Relaxed point defects in Y7Mg3Ge8 (P21)

Each is one defect in a periodic cell, named by the atoms that it adds and removes. Nearby atoms may have rearranged, and its site needn't be the most stable one. Unless it was free, the lattice is the bulk crystal's, which may come from another functional.

One Y vacancy (Ge32Mg12Y27), relaxed in r2SCAN:
71
Lattice="7.7582 -7.1188 0.0014 15.5164 0 0.0028 31.0354 0 14.509" pbc="T T T"
Ge 14.621 -5.652 0.005
Mg 17.322 -4.79 0.028
Ge 5.111 -3.814 0.015
Ge 16.361 -2.1 0.003
Ge 2.628 -0.262 0.007
Y 12.16 -5.977 1.712
Y 19.921 -6.007 1.734
Mg 11.092 -2.408 1.8
Mg 18.825 -2.368 1.818
Y 23.763 -7.109 2.174
Y 22.83 -3.558 2.154
Y 14.964 -3.55 2.179
Y 8.295 -0.001 2.196
Ge 17.719 -4.788 3.048
Ge 21.072 -1.287 3.038
Ge 25.489 -4.817 3.079
Ge 13.284 -1.288 3.073
Ge 21.574 -6.013 4.137
Ge 29.344 -6.014 4.108
Ge 24.981 -2.456 4.115
Ge 17.203 -2.447 4.104
Y 19.906 -3.708 4.963
Y 27.667 -3.715 4.967
Y 11.123 -0.183 5.016
Y 18.882 -0.172 4.994
Y 23.841 -4.857 5.445
Y 31.596 -4.859 5.438
Y 22.726 -1.306 5.437
Y 14.96 -1.309 5.451
Ge 24.542 -7.045 7.274
Ge 32.297 -7.046 7.285
Mg 28.916 -6.056 7.287
Mg 36.667 -6.053 7.279
Ge 26.286 -5.169 7.277
Ge 34.029 -5.169 7.259
Ge 22.01 -3.477 7.257
Ge 29.767 -3.493 7.275
Mg 25.399 -2.508 7.313
Mg 33.161 -2.489 7.279
Ge 20.283 -1.605 7.271
Ge 28.028 -1.627 7.285
Y 31.598 -4.863 9.091
Y 39.345 -4.857 9.089
Y 22.75 -1.316 9.105
Y 30.454 -1.306 9.103
Y 35.442 -3.729 9.531
Y 26.645 -0.169 9.567
Y 34.405 -0.136 9.566
Y 27.663 -3.699 9.654
Ge 29.355 -6.015 10.417
Ge 37.088 -6.029 10.387
Ge 32.735 -2.446 10.399
Ge 40.527 -2.485 10.453
Ge 40.989 -4.856 11.455
Ge 33.255 -4.83 11.49
Ge 28.748 -1.225 11.483
Ge 36.593 -1.239 11.466
Y 38.285 -3.558 12.312
Y 30.524 -3.55 12.324
Y 31.514 0 12.316
Y 39.379 -0.036 12.33
Mg 43.21 -5.984 12.669
Mg 35.479 -5.935 12.69
Y 34.384 -2.417 12.79
Mg 40.787 -4.634 14.304
Ge 43.788 -3.857 14.349
Mg 44.523 -1.231 14.325
Ge 37.912 -5.663 14.501
Ge 39.721 -2.085 14.474
Mg 37.026 -1.196 14.503
Ge 41.529 -0.33 14.484

One Mg vacancy (Ge32Mg11Y28), relaxed in r2SCAN:
71
Lattice="7.7582 -7.1188 0.0014 15.5164 0 0.0028 31.0354 0 14.509" pbc="T T T"
Ge 6.883 -5.663 0
Mg 9.565 -4.768 0.024
Mg 17.327 -4.763 0.022
Ge 5.087 -3.832 0.002
Ge 12.863 -3.828 0.011
Ge 8.623 -2.1 0.002
Ge 16.385 -2.113 0.006
Ge 2.666 -0.278 0.001
Y 12.17 -5.99 1.744
Y 19.93 -5.989 1.756
Mg 11.076 -2.368 1.817
Mg 18.833 -2.378 1.826
Y 23.787 -7.114 2.201
Y 14.992 -3.571 2.221
Y 22.754 -3.563 2.216
Y 8.269 -0.004 2.203
Ge 25.474 -4.8 3.042
Ge 13.31 -1.275 3.045
Ge 17.72 -4.798 3.064
Ge 21.062 -1.281 3.062
Ge 24.952 -2.43 4.027
Ge 21.6 -5.998 4.14
Ge 29.324 -6.007 4.148
Ge 17.207 -2.455 4.109
Y 19.893 -3.721 4.967
Y 27.591 -3.702 5.037
Y 11.107 -0.221 5.026
Y 18.876 -0.182 4.993
Y 31.596 -4.873 5.45
Y 14.959 -1.305 5.437
Y 22.754 -1.316 5.449
Y 23.891 -4.801 5.462
Mg 28.912 -6.064 7.248
Mg 36.686 -6.061 7.244
Ge 21.996 -3.489 7.247
Ge 29.765 -3.486 7.25
Ge 32.368 -7.1 7.262
Ge 24.523 -7.043 7.263
Ge 26.267 -5.21 7.252
Ge 34.013 -5.186 7.252
Mg 33.145 -2.498 7.273
Ge 20.286 -1.629 7.26
Ge 28.042 -1.617 7.257
Y 31.588 -4.884 9.067
Y 39.396 -4.813 9.059
Y 22.747 -1.308 9.053
Y 30.462 -1.294 9.07
Y 27.597 -3.714 9.448
Y 35.422 -3.75 9.52
Y 26.637 -0.204 9.499
Y 34.408 -0.156 9.55
Ge 29.324 -6.002 10.382
Ge 37.117 -5.996 10.393
Ge 32.723 -2.459 10.382
Ge 40.464 -2.429 10.468
Ge 36.586 -1.236 11.433
Ge 33.244 -4.843 11.462
Ge 41 -4.841 11.489
Ge 28.825 -1.23 11.451
Y 30.517 -3.556 12.301
Y 38.279 -3.554 12.311
Y 31.552 -0.008 12.308
Y 39.306 -0.015 12.298
Mg 35.483 -5.936 12.675
Mg 43.236 -5.94 12.692
Y 34.382 -2.43 12.764
Y 42.146 -2.433 12.788
Ge 45.682 -5.668 14.509
Mg 36.981 -1.206 14.491
Mg 44.746 -1.202 14.496
Ge 41.457 -0.265 14.508

One Ge vacancy (Ge31Mg12Y28), relaxed in r2SCAN:
71
Lattice="7.7582 -7.1188 0.0014 15.5164 0 0.0028 31.0354 0 14.509" pbc="T T T"
Ge 14.668 -5.696 0.003
Mg 9.582 -4.736 0.006
Ge 12.841 -3.777 0.036
Mg 5.943 -1.237 0.008
Ge 8.684 -2.046 0.05
Y 19.946 -6.068 1.678
Y 12.192 -5.98 1.737
Mg 11.024 -2.368 1.796
Mg 18.811 -2.445 1.822
Y 15.048 -3.593 2.199
Y 22.754 -3.581 2.162
Y 8.241 -0.059 2.208
Y 16.047 -0.021 2.195
Ge 17.737 -4.967 3.006
Ge 13.312 -1.31 3.009
Ge 21.042 -1.301 3.049
Ge 25.485 -4.81 3.068
Ge 21.565 -6.017 4.088
Ge 29.332 -6.01 4.144
Ge 24.953 -2.464 4.108
Ge 17.194 -2.387 4.071
Y 19.87 -3.716 4.921
Y 11.094 -0.17 4.932
Y 27.66 -3.705 4.955
Y 18.853 -0.166 4.991
Y 23.819 -4.852 5.434
Y 31.616 -4.84 5.409
Y 14.961 -1.292 5.422
Y 22.71 -1.31 5.439
Mg 28.92 -6.038 7.24
Mg 36.648 -6.044 7.239
Ge 24.519 -7.005 7.261
Ge 32.282 -7.024 7.269
Ge 34.025 -5.158 7.25
Ge 26.274 -5.146 7.262
Ge 21.996 -3.485 7.257
Ge 29.79 -3.471 7.253
Mg 25.4 -2.478 7.263
Mg 33.146 -2.466 7.278
Ge 20.27 -1.609 7.259
Ge 28.027 -1.6 7.253
Y 31.614 -4.836 9.107
Y 39.356 -4.839 9.102
Y 22.703 -1.293 9.074
Y 30.469 -1.269 9.068
Y 35.414 -3.734 9.55
Y 34.399 -0.134 9.539
Y 27.68 -3.693 9.562
Y 26.644 -0.134 9.594
Ge 29.337 -5.996 10.411
Ge 37.12 -6.004 10.44
Ge 24.976 -2.431 10.426
Ge 32.714 -2.363 10.394
Ge 28.841 -1.276 11.446
Ge 36.574 -1.253 11.449
Ge 33.297 -4.99 11.517
Ge 41.024 -4.76 11.522
Y 30.556 -3.566 12.312
Y 31.594 -0.016 12.278
Y 39.254 -0.01 12.291
Y 38.275 -3.567 12.354
Mg 35.517 -6.007 12.725
Mg 43.263 -5.904 12.706
Y 34.37 -2.476 12.747
Y 42.077 -2.226 12.911
Ge 37.946 -5.69 14.489
Mg 48.404 -4.854 14.49
Ge 36.126 -3.869 14.496
Ge 47.461 -2.132 14.51
Mg 44.789 -1.216 14.472
Ge 33.738 -0.276 14.492
